Relaxed structures: P63/mmc Ta2AlC(0001) on Fm-3m TaN(100)

6 cells of Ta2AlC(0001) on 5 of TaN(100), with [11-20] along [011]; the film is strained by +1.1% and −2.7% in the plane and +1.0% along its normal. The learned potential PET-MAD placed the film on the substrate, for up to three pairs of terminations. DFT then relaxed up to 6 Å on each side of the interface, with the rest of the substrate held and the rest of the film rigid, and the same atoms of each slab alone.

The interface (12 Al, 12 C, 30 N and 54 Ta atoms), relaxed in r2SCAN+rVV10:
108
Lattice="3.1032 0 0 0 15.5158 0 0 0 40.32" pbc="T T F"
N 2.826 3.003 7.193
N 2.826 6.106 7.193
N 2.826 9.209 7.193
N 2.826 12.312 7.193
N 2.826 15.415 7.193
Ta 1.272 1.448 7.554
Ta 1.272 4.551 7.554
Ta 1.272 7.654 7.554
Ta 1.272 10.757 7.554
Ta 1.272 13.86 7.554
Ta 2.865 3.025 9.479
Ta 2.865 6.128 9.479
Ta 2.865 9.231 9.479
Ta 2.865 12.334 9.479
Ta 2.865 15.437 9.479
N 1.314 1.476 9.731
N 1.314 4.58 9.731
N 1.314 7.683 9.731
N 1.314 10.786 9.731
N 1.314 13.889 9.731
N 2.802 3.011 11.734
N 2.802 6.114 11.734
N 2.802 9.217 11.734
N 2.802 12.32 11.734
N 2.802 15.423 11.734
Ta 1.259 1.462 11.945
Ta 1.259 4.565 11.945
Ta 1.259 7.668 11.945
Ta 1.259 10.771 11.945
Ta 1.259 13.874 11.945
Ta 2.924 3.212 13.94
Ta 2.915 12.395 13.935
N 1.349 1.568 13.999
Ta 2.957 6.134 13.958
Ta 2.958 9.266 13.969
Ta 2.896 15.432 14.037
N 1.405 7.701 14.071
N 1.385 10.825 14.189
N 1.387 4.668 14.348
N 1.358 13.887 14.27
Ta 1.348 1.389 16.11
N 2.913 12.371 16.111
N 2.914 3.002 16.152
Ta 1.322 7.694 16.194
N 2.91 9.268 16.165
N 2.907 6.135 16.259
Ta 1.358 10.903 16.41
N 2.909 15.312 16.407
Ta 1.356 4.559 16.564
Ta 1.355 13.755 16.733
N 1.354 1.631 18.175
N 1.359 7.646 18.269
N 1.355 10.333 18.275
Ta 2.904 3.115 18.613
Ta 2.904 0.252 18.708
N 1.353 4.65 18.837
Ta 2.905 6.124 18.784
N 1.352 14.257 18.872
Ta 2.908 9.057 19.021
Ta 1.348 12.188 19.17
Ta 1.352 4.461 21.017
Ta 1.351 14.624 21.083
Ta 2.903 1.747 21.264
Ta 2.902 7.007 21.387
Ta 1.349 9.574 21.489
Ta 2.901 12.104 21.469
C 1.351 2.648 22.421
C 2.903 5.191 22.493
C 2.902 15.513 22.491
C 1.35 7.794 22.648
C 2.901 10.387 22.736
C 1.349 13.002 22.674
Ta 2.902 3.445 23.741
Ta 1.35 0.881 23.759
Ta 1.35 6.001 23.816
Ta 2.901 8.617 23.925
Ta 1.349 11.256 23.948
Ta 2.901 13.869 23.874
Al 2.9 1.718 26.087
Al 1.349 4.304 26.087
Al 2.9 6.89 26.087
Al 1.349 9.476 26.087
Al 2.9 12.062 26.087
Al 1.349 14.648 26.087
Ta 1.349 0.874 28.328
Ta 2.901 3.46 28.328
Ta 1.349 6.046 28.328
Ta 2.901 8.632 28.328
Ta 1.349 11.218 28.328
Ta 2.901 13.804 28.328
C 2.902 0.02 29.605
C 1.35 2.606 29.605
C 2.902 5.192 29.605
C 1.35 7.778 29.605
C 2.902 10.363 29.605
C 1.35 12.95 29.605
Ta 2.901 1.755 30.866
Ta 1.349 4.341 30.866
Ta 2.901 6.927 30.866
Ta 1.349 9.513 30.866
Ta 2.901 12.099 30.866
Ta 1.349 14.685 30.866
Al 1.349 0.899 33.098
Al 2.901 3.485 33.098
Al 1.349 6.071 33.098
Al 2.901 8.657 33.098
Al 1.349 11.243 33.098
Al 2.901 13.829 33.098

The strained slab of P63/mmc Ta2AlC(0001) alone (12 Al, 12 C and 24 Ta atoms), relaxed in r2SCAN+rVV10:
48
Lattice="3.1032 0 0 0 15.5158 0 0 0 25.6" pbc="T T F"
Ta 2.873 1.807 6.95
Ta 1.321 4.393 6.95
Ta 2.873 6.979 6.95
Ta 1.321 9.565 6.95
Ta 2.873 12.151 6.95
Ta 1.321 14.737 6.95
C 2.873 0.061 8.171
C 1.321 2.647 8.171
C 2.873 5.233 8.171
C 1.321 7.819 8.171
C 2.873 10.405 8.171
C 1.321 12.991 8.171
Ta 1.321 0.903 9.441
Ta 2.873 3.489 9.441
Ta 1.321 6.075 9.441
Ta 2.873 8.661 9.441
Ta 1.321 11.247 9.441
Ta 2.873 13.833 9.441
Al 2.872 1.743 11.689
Al 1.321 4.329 11.689
Al 2.872 6.914 11.689
Al 1.321 9.501 11.689
Al 2.872 12.086 11.689
Al 1.321 14.672 11.689
Ta 1.321 0.898 13.929
Ta 2.873 3.484 13.929
Ta 1.321 6.07 13.929
Ta 2.873 8.656 13.929
Ta 1.321 11.242 13.929
Ta 2.873 13.828 13.929
C 2.874 0.044 15.207
C 1.322 2.63 15.207
C 2.874 5.216 15.207
C 1.322 7.802 15.207
C 2.874 10.388 15.207
C 1.322 12.974 15.207
Ta 2.873 1.779 16.468
Ta 1.321 4.365 16.468
Ta 2.873 6.951 16.468
Ta 1.321 9.537 16.468
Ta 2.873 12.123 16.468
Ta 1.321 14.709 16.468
Al 1.321 0.923 18.7
Al 2.873 3.509 18.7
Al 1.321 6.095 18.7
Al 2.873 8.681 18.7
Al 1.321 11.267 18.7
Al 2.873 13.853 18.7
